Relaxed structures from a DFT study of these cases:
- HfCl4 adsorbed on a full inhibitor layer of ethanol (bound by EtOH → C2H5O* + ½ H2; 5.7 per nm²) on bare Ru(0001)
- the reaction [C2H5O]* + HfCl4 → Cl* + [C2H5O]HfCl3 at a full inhibitor layer of ethanol (bound by EtOH → C2H5O* + ½ H2; 5.7 per nm²) on bare Ru(0001)
- the reaction HfCl4 → HfCl4* (between the inhibitors) at a full inhibitor layer of ethanol (bound by EtOH → C2H5O* + ½ H2; 5.7 per nm²) on bare Ru(0001)
- the reaction HfCl4 → HfCl3* + Cl* at a full inhibitor layer of ethanol (bound by EtOH → C2H5O* + ½ H2; 5.7 per nm²) on bare Ru(0001)
- HfCl4 adsorbed on a full inhibitor layer of ethanol (bound by EtOH → C2H5O* + ½ H2; 5.7 per nm²), less one molecule per cell, on bare Ru(0001)
- the reaction [C2H5O]* + HfCl4 → Cl* + [C2H5O]HfCl3* at a full inhibitor layer of ethanol (bound by EtOH → C2H5O* + ½ H2; 5.7 per nm²), less one molecule per cell, on bare Ru(0001)
- the reaction HfCl4 → HfCl3* + Cl* at a full inhibitor layer of ethanol (bound by EtOH → C2H5O* + ½ H2; 5.7 per nm²), less one molecule per cell, on bare Ru(0001)

They can include metastable forms and reference structures, such as a clean host or a free molecule. Learned potentials proposed many of the starting structures, and made any amorphous part.

A slab (C14ClH35O7Ru100), relaxed in r2SCAN+rVV10 with the first 50 atoms held:
157
Lattice="13.485 0 0 -6.7425 11.6784 0 0 0 27.5" pbc="T T F"
Ru 0 1.557 6
Ru 2.697 1.557 6
Ru 5.394 1.557 6
Ru 8.091 1.557 6
Ru 10.788 1.557 6
Ru -1.349 3.893 6
Ru 1.348 3.893 6
Ru 4.045 3.893 6
Ru 6.742 3.893 6
Ru 9.439 3.893 6
Ru -2.697 6.229 6
Ru 0 6.229 6
Ru 2.697 6.229 6
Ru 5.394 6.229 6
Ru 8.091 6.229 6
Ru -4.046 8.564 6
Ru -1.349 8.564 6
Ru 1.348 8.564 6
Ru 4.045 8.564 6
Ru 6.742 8.564 6
Ru -5.394 10.9 6
Ru -2.697 10.9 6
Ru 0 10.9 6
Ru 2.697 10.9 6
Ru 5.394 10.9 6
Ru 1.348 0.779 8.126
Ru 4.045 0.779 8.126
Ru 6.742 0.779 8.126
Ru 9.439 0.779 8.126
Ru 12.136 0.779 8.126
Ru 0 3.114 8.126
Ru 2.697 3.114 8.126
Ru 5.394 3.114 8.126
Ru 8.091 3.114 8.126
Ru 10.788 3.114 8.126
Ru -1.349 5.45 8.126
Ru 1.348 5.45 8.126
Ru 4.045 5.45 8.126
Ru 6.742 5.45 8.126
Ru 9.439 5.45 8.126
Ru -2.697 7.786 8.126
Ru 0 7.786 8.126
Ru 2.697 7.786 8.126
Ru 5.394 7.786 8.126
Ru 8.091 7.786 8.126
Ru -4.046 10.121 8.126
Ru -1.349 10.121 8.126
Ru 1.348 10.121 8.126
Ru 4.045 10.121 8.126
Ru 6.742 10.121 8.126
Ru 0.004 1.55 10.22
Ru 10.781 1.555 10.249
Ru 4.055 3.898 10.216
Ru 9.443 3.886 10.244
Ru -0.004 6.229 10.216
Ru 8.098 6.24 10.238
Ru -4.057 8.56 10.241
Ru 6.743 8.559 10.247
Ru -2.698 10.9 10.238
Ru 2.706 10.891 10.242
Ru 2.685 1.546 10.269
Ru 8.092 1.549 10.279
Ru 5.409 1.555 10.27
Ru -1.347 3.9 10.26
Ru 1.345 3.894 10.266
Ru 6.741 3.878 10.251
Ru -2.692 6.219 10.283
Ru 2.705 6.226 10.263
Ru 5.39 6.233 10.281
Ru -1.331 8.565 10.252
Ru 1.344 8.563 10.257
Ru 4.044 8.573 10.253
Ru -5.387 10.903 10.276
Ru 0.009 10.905 10.273
Ru 5.375 10.895 10.253
Ru 1.328 0.784 12.317
Ru 4.055 0.77 12.302
Ru 9.444 0.764 12.316
Ru 12.142 0.797 12.284
Ru -0.002 3.066 12.314
Ru 5.36 3.14 12.292
Ru 10.788 3.126 12.284
Ru 2.727 3.151 12.29
Ru 8.126 3.158 12.315
Ru -1.341 5.439 12.329
Ru 4.031 5.443 12.322
Ru 9.415 5.421 12.304
Ru 1.307 5.469 12.302
Ru 6.804 5.469 12.304
Ru -2.727 7.827 12.292
Ru 0.02 7.765 12.317
Ru 2.71 7.802 12.283
Ru 5.4 7.768 12.309
Ru 8.061 7.813 12.292
Ru -4.026 10.088 12.318
Ru -1.379 10.067 12.293
Ru 1.374 10.111 12.32
Ru 6.76 10.096 12.276
Ru 6.732 0.79 12.409
Ru 4.103 10.094 12.367
O -0.04 1.479 13.828
O 3.978 3.95 13.842
O -0.032 6.219 13.831
O 1.503 11.58 13.841
O 8.167 4.657 13.891
O -2.684 9.314 13.873
O 4.549 10.096 14.325
H 5.316 8.146 14.374
Cl 5.17 0.839 14.454
C 4.698 8.889 14.983
H 9.273 6.751 15.115
H 3.726 8.384 15.133
C -0.084 1.308 15.246
C 3.852 4.095 15.256
C 8.515 4.754 15.269
H 4.654 6.084 15.333
C -0.066 6.196 15.257
C -2.699 9.325 15.302
C 1.634 11.486 15.259
H 13.342 0.232 15.443
H 9.567 1.583 15.429
H 9.501 4.289 15.399
H -4.832 9.11 15.442
H 2.044 1.503 15.451
H 2.827 4.42 15.466
H 5.859 4.802 15.47
H 2.005 6.717 15.483
H 7.556 6.662 15.536
H 0.902 8.101 15.485
H -4.261 10.786 15.452
H 2.463 10.799 15.459
H -1.011 1.773 15.603
H 7.821 1.851 15.598
H 0.043 5.152 15.572
H -1.058 6.544 15.569
H -2.465 8.312 15.65
H -1.907 10.001 15.639
H 0.701 11.061 15.645
H 1.145 3.009 15.664
H 4.007 3.107 15.702
C 8.533 6.199 15.704
C 8.641 1.173 15.844
H 7.79 4.172 15.848
C 4.853 5.1 15.766
C 1.027 7.068 15.824
C -4.047 9.776 15.811
C 1.133 1.938 15.872
H 6.424 9.496 16.11
C 5.432 9.08 16.298
H 8.788 6.284 16.764
H 5.545 8.131 16.828
H 8.735 1.112 16.932
H 4.807 5.172 16.856
H 1.004 7.046 16.916
H -4.066 9.774 16.904
H 4.879 9.776 16.932
H 1.135 1.787 16.954

A molecule (C2Cl3H5HfO), relaxed in r2SCAN+rVV10:
12
C2Cl3H5HfO
C 0.916 -1.621 0.11
C -0.44 -1.12 -0.332
O -0.539 0.279 -0.147
H 1.709 -1.15 -0.471
H 0.977 -2.701 -0.032
H 1.081 -1.402 1.166
H -0.613 -1.329 -1.391
H -1.242 -1.59 0.243
Hf -0.483 2.118 0.131
Cl 1.39 2.596 1.421
Cl -0.333 3.164 -1.94
Cl -2.421 2.756 1.243

A slab (C16Cl4H40HfO8Ru100), relaxed in r2SCAN+rVV10 with the first 50 atoms held:
169
Lattice="13.485 0 0 -6.7425 11.6784 0 0 0 27.5" pbc="T T F"
Ru 0 1.557 6
Ru 2.697 1.557 6
Ru 5.394 1.557 6
Ru 8.091 1.557 6
Ru 10.788 1.557 6
Ru -1.349 3.893 6
Ru 1.348 3.893 6
Ru 4.045 3.893 6
Ru 6.742 3.893 6
Ru 9.439 3.893 6
Ru -2.697 6.229 6
Ru 0 6.229 6
Ru 2.697 6.229 6
Ru 5.394 6.229 6
Ru 8.091 6.229 6
Ru -4.046 8.564 6
Ru -1.349 8.564 6
Ru 1.348 8.564 6
Ru 4.045 8.564 6
Ru 6.742 8.564 6
Ru -5.394 10.9 6
Ru -2.697 10.9 6
Ru 0 10.9 6
Ru 2.697 10.9 6
Ru 5.394 10.9 6
Ru 1.348 0.779 8.126
Ru 4.045 0.779 8.126
Ru 6.742 0.779 8.126
Ru 9.439 0.779 8.126
Ru 12.136 0.779 8.126
Ru 0 3.114 8.126
Ru 2.697 3.114 8.126
Ru 5.394 3.114 8.126
Ru 8.091 3.114 8.126
Ru 10.788 3.114 8.126
Ru -1.349 5.45 8.126
Ru 1.348 5.45 8.126
Ru 4.045 5.45 8.126
Ru 6.742 5.45 8.126
Ru 9.439 5.45 8.126
Ru -2.697 7.786 8.126
Ru 0 7.786 8.126
Ru 2.697 7.786 8.126
Ru 5.394 7.786 8.126
Ru 8.091 7.786 8.126
Ru -4.046 10.121 8.126
Ru -1.349 10.121 8.126
Ru 1.348 10.121 8.126
Ru 4.045 10.121 8.126
Ru 6.742 10.121 8.126
Ru 2.674 1.551 10.247
Ru 1.349 3.897 10.239
Ru 4.052 3.889 10.221
Ru 6.742 3.877 10.248
Ru -0.006 6.226 10.216
Ru 8.101 6.234 10.243
Ru -4.055 8.564 10.238
Ru 4.051 8.569 10.217
Ru -2.704 10.898 10.235
Ru -0.01 1.534 10.268
Ru 5.41 1.554 10.26
Ru 8.091 1.556 10.278
Ru 10.788 1.554 10.256
Ru -1.356 3.899 10.252
Ru 9.447 3.885 10.255
Ru -2.697 6.219 10.269
Ru 2.701 6.228 10.27
Ru 5.399 6.23 10.27
Ru -1.329 8.561 10.252
Ru 1.336 8.561 10.28
Ru 6.743 8.56 10.251
Ru -5.398 10.91 10.303
Ru 0.006 10.909 10.268
Ru 2.717 10.894 10.252
Ru 5.396 10.901 10.294
Ru 9.402 0.742 12.297
Ru 4.057 0.762 12.273
Ru 0.017 3.097 12.271
Ru 2.734 3.148 12.266
Ru 5.368 3.132 12.286
Ru 10.805 3.119 12.289
Ru 8.102 3.164 12.31
Ru 4.051 5.404 12.304
Ru 6.803 5.449 12.293
Ru 9.42 5.427 12.298
Ru -1.328 5.458 12.301
Ru 1.3 5.475 12.294
Ru 0.018 7.745 12.316
Ru -2.707 7.828 12.284
Ru 2.735 7.806 12.302
Ru 5.363 7.776 12.29
Ru 8.078 7.784 12.285
Ru -4 10.095 12.303
Ru -1.381 10.068 12.285
Ru 1.352 10.146 12.313
Ru 4.052 10.066 12.314
Ru 1.336 0.795 12.36
Ru 6.728 0.789 12.403
Ru 12.076 0.791 12.374
Ru 6.786 10.089 12.387
O 4.016 3.875 13.831
O 8.135 4.744 13.907
O -0.059 6.06 13.887
O 4.072 8.444 13.854
O -2.679 9.288 13.868
O 1.493 11.675 13.891
Cl 5.109 0.702 14.408
Cl 1.028 2.342 14.388
H 11.674 3.047 14.414
H 8.405 8.266 14.419
O 11.886 1.003 14.526
O 6.905 9.67 14.529
H 6.748 7.641 14.691
H 10.202 2.124 14.806
C 11.275 2.19 15.01
H 8.154 2.254 15.042
H -3.587 6.459 15.039
C 7.448 8.438 14.978
Hf -6.694 11.599 15.022
H -0.301 4.523 15.214
H 10.443 4.801 15.212
C -0.214 5.612 15.24
H -0.671 8.148 15.16
C 4.027 8.062 15.236
C 8.481 0.154 15.293
C 3.919 3.759 15.254
C 8.316 5.021 15.296
H 3.902 6.974 15.26
C -2.499 9.266 15.287
H -0.455 9.897 15.255
H 9.56 0.046 15.445
H 1.984 8.689 15.385
H 3.712 2.711 15.488
H 6.025 3.608 15.501
H 1.876 5.924 15.539
H 3.065 4.356 15.58
H 5.404 5.261 15.631
C 9.71 5.523 15.573
H 7.565 5.756 15.597
H -1.156 6.021 15.62
C -1.046 9.059 15.629
H 4.987 8.322 15.689
H -3.116 8.458 15.693
H -2.868 10.214 15.682
C 7.995 1.492 15.812
H 1.24 11.013 15.817
H 8.121 4.108 15.865
C 5.204 4.217 15.883
C 2.916 8.781 15.949
H 6.933 1.478 16.046
C 0.948 6.036 16.104
H 3.176 9.828 16.061
Cl 2.004 0.156 16.396
H 0.863 7.075 16.411
C 11.527 2.456 16.48
C 7.726 8.408 16.467
H 9.863 5.68 16.646
H 8.551 1.774 16.709
H -0.887 2.498 16.7
H 8.24 7.481 16.719
H -0.914 8.985 16.713
H 11.09 3.418 16.751
H -5.132 9.246 16.768
H 2.776 8.359 16.947
H 5.163 4.113 16.97
H 1.005 5.41 16.997
H 6.797 8.461 17.034
Cl 5.535 10.955 16.998
H 11.086 1.679 17.102
